Relaxed structures from a DFT study of B on Si's site next to C on Si's site in SiC (P63mc); 4H polytype

They can include metastable forms, forms that only their symmetry keeps from distorting, and reference structures, such as a clean host or a free molecule. Many lattices were held, and may come from another functional. Learned potentials proposed many of the starting structures, and made any amorphous part.

A supercell with the defect (1 B, 49 C and 46 Si atoms, charge +1), relaxed in r2SCAN:
96
Lattice="9.2337 5.3311 0 -9.2337 5.3311 0 0 5.3311 10.0772" pbc="T T T"
Si 1.578 2.648 0.022
Si -4.609 2.681 0.017
Si -1.541 2.685 0.015
Si 0.036 5.321 0.015
Si 3.164 5.311 0.028
Si 9.171 5.331 0.025
Si -6.18 5.371 0.021
Si -3.069 5.36 0.017
Si -1.589 7.944 0.05
Si 1.522 7.997 0.01
C 4.577 2.747 0.059
B 6.161 5.747 0.152
C 6.157 5.357 1.746
C -4.631 8.005 1.697
C -1.542 2.68 1.897
C 1.529 2.67 1.902
C -6.159 5.341 1.891
C -3.081 5.334 1.893
C 0.001 5.338 1.901
C 3.071 5.338 1.896
C -1.55 7.997 1.908
C 1.53 8.005 1.894
C 4.609 8.008 1.896
C -0.004 10.668 1.902
Si 4.628 4.46 2.441
Si -0.007 1.783 2.533
Si 1.536 4.447 2.534
Si -4.622 4.452 2.524
Si -1.539 4.453 2.534
Si -6.155 7.125 2.492
Si -3.102 7.115 2.487
Si -0.003 7.112 2.539
Si 3.068 7.113 2.52
Si 6.152 7.122 2.509
Si -1.556 9.797 2.489
Si 1.533 9.781 2.532
C -1.546 4.442 4.427
C 1.53 4.444 4.429
C -6.149 7.113 4.401
C -3.099 7.104 4.4
C -0.006 7.11 4.431
C 3.065 7.102 4.406
C 6.148 7.098 4.4
C -4.611 9.759 4.367
C -1.552 9.776 4.397
C 1.541 9.776 4.427
C 4.611 9.771 4.412
C -0.008 12.44 4.428
Si -3.089 5.32 5.044
Si 3.08 5.326 5.024
Si -7.699 7.997 5.043
Si -4.621 7.996 5.036
Si -1.554 7.997 5.034
Si 4.601 7.99 5.005
Si 7.681 7.995 5.044
Si -3.086 10.656 5.024
Si -0.008 10.66 5.038
Si -0.011 5.334 5.06
Si 1.539 7.998 5.052
Si 3.083 10.664 5.052
C -4.619 7.986 6.934
C -1.555 7.982 6.936
C 4.587 7.974 6.876
C -0.003 10.649 6.929
C -6.157 10.655 6.93
C -3.09 10.66 6.924
C 1.527 13.32 6.939
C -0.023 5.33 6.958
C 1.546 7.991 6.95
C 6.141 10.625 6.956
C 3.092 10.653 6.965
C -1.567 13.316 6.95
Si -4.623 11.567 7.542
Si -1.581 6.203 7.601
Si 1.527 6.21 7.565
Si 6.084 8.827 7.556
Si -6.16 8.88 7.552
Si -3.088 8.888 7.555
Si -0.002 8.872 7.558
Si 3.103 8.862 7.584
Si -1.541 11.533 7.555
Si 1.544 11.539 7.563
Si 4.643 11.542 7.602
Si -0.026 14.209 7.566
C -1.668 6.184 9.518
C 1.506 6.207 9.462
C 5.879 8.435 9.473
C 3.245 8.786 9.531
C -6.147 8.907 9.452
C -3.089 8.914 9.454
C 0.032 8.873 9.456
C -1.517 11.517 9.455
C 1.593 11.528 9.461
C 4.754 11.508 9.52
C -4.587 11.683 9.469
C -0.071 14.206 9.463

A supercell with the defect (1 B, 49 C and 46 Si atoms, charge +1), relaxed in HSE06:
96
Lattice="9.2337 5.3311 0 -9.2337 5.3311 0 0 5.3311 10.0772" pbc="T T T"
Si 1.574 2.649 0.023
Si -4.607 2.683 0.016
Si -1.54 2.69 0.015
Si 0.051 5.311 0.014
Si 3.167 5.313 0.029
Si 9.169 5.33 0.024
Si -6.174 5.376 0.019
Si -3.043 5.36 0.016
Si -1.591 7.9 0.047
Si 1.519 8 0.007
C 4.536 2.746 0.084
B 6.163 5.777 0.162
C 6.158 5.362 1.743
C -4.643 8.011 1.699
C -1.542 2.686 1.899
C 1.526 2.672 1.905
C -3.078 5.339 1.893
C 0.005 5.339 1.903
C 3.07 5.341 1.898
C -6.15 5.351 1.886
C -1.555 7.997 1.905
C 1.528 8.01 1.891
C 4.607 8.014 1.896
C -0.002 10.671 1.901
Si 4.627 4.465 2.441
Si -0.009 1.786 2.534
Si 1.537 4.449 2.538
Si -4.618 4.456 2.521
Si -1.536 4.456 2.537
Si -6.159 7.131 2.499
Si -3.107 7.118 2.489
Si -0.003 7.114 2.537
Si 3.066 7.116 2.516
Si 6.152 7.125 2.507
Si -1.557 9.798 2.484
Si 1.536 9.784 2.526
C -1.545 4.442 4.431
C 1.53 4.444 4.433
C -6.151 7.114 4.406
C -3.101 7.103 4.403
C -0.007 7.111 4.431
C 3.061 7.102 4.399
C 6.147 7.099 4.398
C -4.61 9.759 4.367
C -1.552 9.775 4.394
C 1.544 9.778 4.423
C 4.611 9.774 4.409
C -0.009 12.441 4.428
Si -3.09 5.317 5.05
Si 3.081 5.328 5.023
Si -7.701 7.998 5.046
Si -4.621 7.996 5.04
Si -1.556 7.997 5.034
Si 1.539 7.999 5.049
Si 4.595 7.991 4.991
Si 7.679 7.992 5.045
Si -3.085 10.656 5.023
Si -0.006 10.659 5.034
Si -0.012 5.336 5.062
Si 3.084 10.665 5.054
C -4.62 7.985 6.937
C -1.558 7.981 6.937
C 1.545 7.991 6.949
C 4.576 7.976 6.855
C 0.002 10.646 6.925
C -6.153 10.658 6.933
C -3.088 10.661 6.924
C 1.525 13.322 6.943
C -0.024 5.33 6.962
C 6.139 10.612 6.97
C 3.093 10.653 6.968
C -1.571 13.309 6.952
Si 6.071 8.8 7.544
Si -4.618 11.578 7.527
Si -1.584 6.203 7.605
Si 1.528 6.212 7.563
Si -6.16 8.883 7.552
Si -3.089 8.89 7.557
Si -0.002 8.87 7.557
Si 3.101 8.862 7.585
Si -1.533 11.526 7.555
Si 1.545 11.539 7.564
Si 4.644 11.542 7.608
Si -0.031 14.209 7.567
C -1.668 6.191 9.522
C 1.516 6.21 9.461
C 3.239 8.788 9.54
C -6.143 8.92 9.452
C -3.091 8.922 9.455
C 0.036 8.869 9.456
C -1.486 11.496 9.454
C 1.601 11.531 9.461
C 4.757 11.515 9.526
C -4.515 11.765 9.457
C -3.412 13.611 9.458
C -0.087 14.205 9.463

A supercell with the defect (1 B, 49 C and 46 Si atoms, charge +1), relaxed in PBEsol:
96
Lattice="9.2337 5.3311 0 -9.2337 5.3311 0 0 5.3311 10.0772" pbc="T T T"
Si -4.609 2.675 0.015
Si -1.545 2.683 0.013
Si 1.581 2.65 0.019
C 4.578 2.713 0.045
Si 0.033 5.325 0.015
Si 3.166 5.302 0.024
Si 9.171 5.333 0.023
Si -6.175 5.373 0.018
Si -3.082 5.375 0.017
Si -1.597 7.961 0.047
Si 1.523 7.997 0.009
B 6.161 5.72 0.143
C 6.157 5.346 1.737
C -4.63 7.998 1.679
C -1.542 2.675 1.896
C 1.529 2.668 1.902
C -6.159 5.337 1.891
C -3.082 5.331 1.894
C 0 5.336 1.901
C 3.071 5.334 1.895
C -1.55 7.996 1.91
C 1.53 8.003 1.894
C 4.609 8.001 1.894
C -0.003 10.666 1.903
Si 4.629 4.449 2.437
Si -0.006 1.782 2.533
Si -4.623 4.449 2.524
Si 1.537 4.446 2.535
Si -1.54 4.45 2.533
Si -6.151 7.124 2.49
Si -3.108 7.116 2.486
Si -0.004 7.112 2.539
Si 3.067 7.109 2.52
Si 6.152 7.113 2.506
Si -1.559 9.796 2.492
Si 1.533 9.779 2.533
C -1.545 4.441 4.425
C 1.531 4.444 4.43
C -6.148 7.112 4.4
C -3.099 7.105 4.397
C -0.005 7.11 4.432
C 3.065 7.101 4.407
C 6.149 7.096 4.399
C -4.611 9.756 4.364
C -1.553 9.776 4.399
C 1.541 9.776 4.428
C 4.611 9.77 4.411
C -0.008 12.441 4.428
Si -3.088 5.321 5.042
Si 3.084 5.326 5.027
Si -7.697 7.996 5.042
Si -4.62 7.996 5.038
Si -1.554 7.997 5.034
Si 4.603 7.99 5.006
Si 7.68 7.995 5.045
Si -3.09 10.656 5.029
Si -0.009 10.66 5.038
Si -0.011 5.334 5.06
Si 1.54 7.997 5.054
Si 3.083 10.663 5.053
C -4.619 7.986 6.935
C -1.556 7.983 6.936
C 4.589 7.98 6.878
C 6.142 10.629 6.949
C -6.154 10.658 6.934
C -3.096 10.664 6.93
C -0.005 10.651 6.93
C 1.528 13.32 6.938
C -0.022 5.331 6.957
C 1.546 7.993 6.951
C 3.091 10.654 6.966
C -1.567 13.32 6.95
Si -1.58 6.204 7.601
Si 1.528 6.211 7.565
Si 6.087 8.837 7.569
Si -6.159 8.881 7.553
Si -3.089 8.891 7.556
Si -0.003 8.873 7.557
Si 3.103 8.863 7.59
Si -1.544 11.537 7.557
Si 1.542 11.539 7.563
Si 4.643 11.542 7.602
Si -4.625 11.578 7.561
Si -0.024 14.21 7.564
C -1.673 6.176 9.517
C 1.504 6.206 9.461
C 5.889 8.478 9.477
C 3.256 8.774 9.533
C -6.145 8.906 9.452
C -3.091 8.92 9.454
C 0.031 8.872 9.455
C -1.52 11.523 9.455
C 1.596 11.526 9.46
C 4.761 11.497 9.519
C -4.598 11.735 9.494
C -0.067 14.206 9.462

A supercell with the defect (1 B, 49 C and 46 Si atoms, charge +1), relaxed in RPBE:
96
Lattice="9.2337 5.3311 0 -9.2337 5.3311 0 0 5.3311 10.0772" pbc="T T T"
Si -4.609 2.675 0.015
Si -1.544 2.682 0.013
Si 1.58 2.65 0.019
C 4.581 2.719 0.045
Si 0.032 5.324 0.015
Si 3.164 5.304 0.024
Si 9.172 5.333 0.023
Si -6.176 5.372 0.018
Si -3.081 5.371 0.016
Si -1.593 7.96 0.047
Si 1.523 7.997 0.009
B 6.161 5.723 0.144
C 6.157 5.346 1.738
C -4.629 8 1.687
C -1.542 2.675 1.896
C 1.53 2.669 1.902
C -6.159 5.337 1.892
C -3.082 5.332 1.894
C 0 5.336 1.901
C 3.071 5.334 1.896
C -1.55 7.997 1.91
C 1.53 8.003 1.894
C 4.609 8.002 1.895
C -0.003 10.666 1.903
Si 4.629 4.451 2.44
Si -0.006 1.782 2.533
Si -4.623 4.45 2.524
Si 1.537 4.446 2.534
Si -1.54 4.451 2.533
Si -6.151 7.124 2.491
Si -3.106 7.116 2.487
Si -0.004 7.112 2.539
Si 3.067 7.11 2.521
Si 6.152 7.114 2.506
Si -1.558 9.796 2.492
Si 1.533 9.779 2.533
C -1.545 4.441 4.425
C 1.531 4.444 4.43
C -6.148 7.112 4.4
C -3.099 7.104 4.398
C -0.005 7.11 4.432
C 3.065 7.101 4.407
C 6.149 7.096 4.399
C -4.611 9.757 4.365
C -1.553 9.776 4.399
C 1.54 9.776 4.428
C 4.611 9.77 4.412
C -0.008 12.44 4.428
Si -3.088 5.321 5.042
Si 3.083 5.325 5.026
Si -7.698 7.996 5.042
Si -4.62 7.996 5.038
Si -1.554 7.997 5.034
Si 4.603 7.99 5.006
Si 7.68 7.995 5.044
Si -3.089 10.656 5.028
Si -0.009 10.66 5.038
Si -0.011 5.334 5.059
Si 1.539 7.998 5.053
Si 3.083 10.664 5.053
C -4.62 7.986 6.935
C -1.556 7.983 6.936
C 4.589 7.979 6.879
C -6.154 10.657 6.933
C -3.095 10.663 6.929
C -0.005 10.651 6.93
C 1.528 13.321 6.939
C -0.022 5.331 6.957
C 1.546 7.993 6.951
C 6.142 10.629 6.95
C 3.091 10.654 6.965
C -1.567 13.32 6.95
Si -1.58 6.204 7.601
Si 1.528 6.211 7.565
Si 6.087 8.837 7.565
Si -6.159 8.881 7.554
Si -3.089 8.89 7.556
Si -0.003 8.873 7.557
Si 3.102 8.863 7.588
Si -1.544 11.537 7.556
Si 1.542 11.539 7.563
Si 4.642 11.542 7.602
Si -4.625 11.575 7.558
Si -0.024 14.21 7.565
C -1.672 6.175 9.516
C 1.504 6.206 9.461
C 5.894 8.482 9.476
C 3.252 8.778 9.531
C -6.146 8.905 9.452
C -3.091 8.918 9.454
C 0.03 8.872 9.455
C -1.521 11.523 9.455
C 1.594 11.526 9.46
C 4.758 11.498 9.518
C -4.6 11.719 9.489
C -0.067 14.206 9.462
